Hexagonal Cs2GeCS from first principles

The formula and the starting structure were drawn at random, so another structure may well be more stable.

The geometry is from PBEsol (VASP, 520 eV cutoff) under symmetry constraints. Values from the machine-learned potential MACE-MPA-0 follow a separate relaxation.

Computing times, on virtual CPUs of a shared server
Method | k-points | One run
PBEsol (VASP) | 12×12×3 | 91 s on 1 CPU
MACE-MPA-0 | n/a | under 1 s on 1 CPU
One run is the wall time to compute the 5-atom cell from scratch, at fixed geometry with those k-points, plus any analysis of its bands, orbitals and charges, which differs between methods.

The density of states is a broadened average over interpolated bands, and can be 20% or more from the value at the Fermi level itself. The formation energy's elemental references include diamond-cubic C and the S8 molecule.

The crystal is hexagonal (P-6m2). Its primitive cell in extended XYZ format, in Å:
5
Lattice="3.5655 0 0 -1.7828 3.0878 0 0 0 11.9373" pbc="T T T"
C 0 0 5.969
S 0 0 0
Ge 0 2.059 5.969
Cs 0 2.059 2.311
Cs 0 2.059 9.626

Property | PBEsol | MACE-MPA-0
Formation energy (eV/atom) | 0.317 | 0.396
Volume per atom (Å³) | 26.29 | 28.66
Density of states at E_F (states/eV per atom) | 0.59 | n/a
Highest phonon at Γ (cm⁻¹) | 434 | 357

It has no band gap in PBEsol. With 16×16×4 k-points in place of 12×12×3, PBEsol gives a density of states at E_F of 0.54 states/eV per atom.

At 0 K, PBEsol finds a vibration that is very soft or unstable. In PBEsol it is unstable against its elements.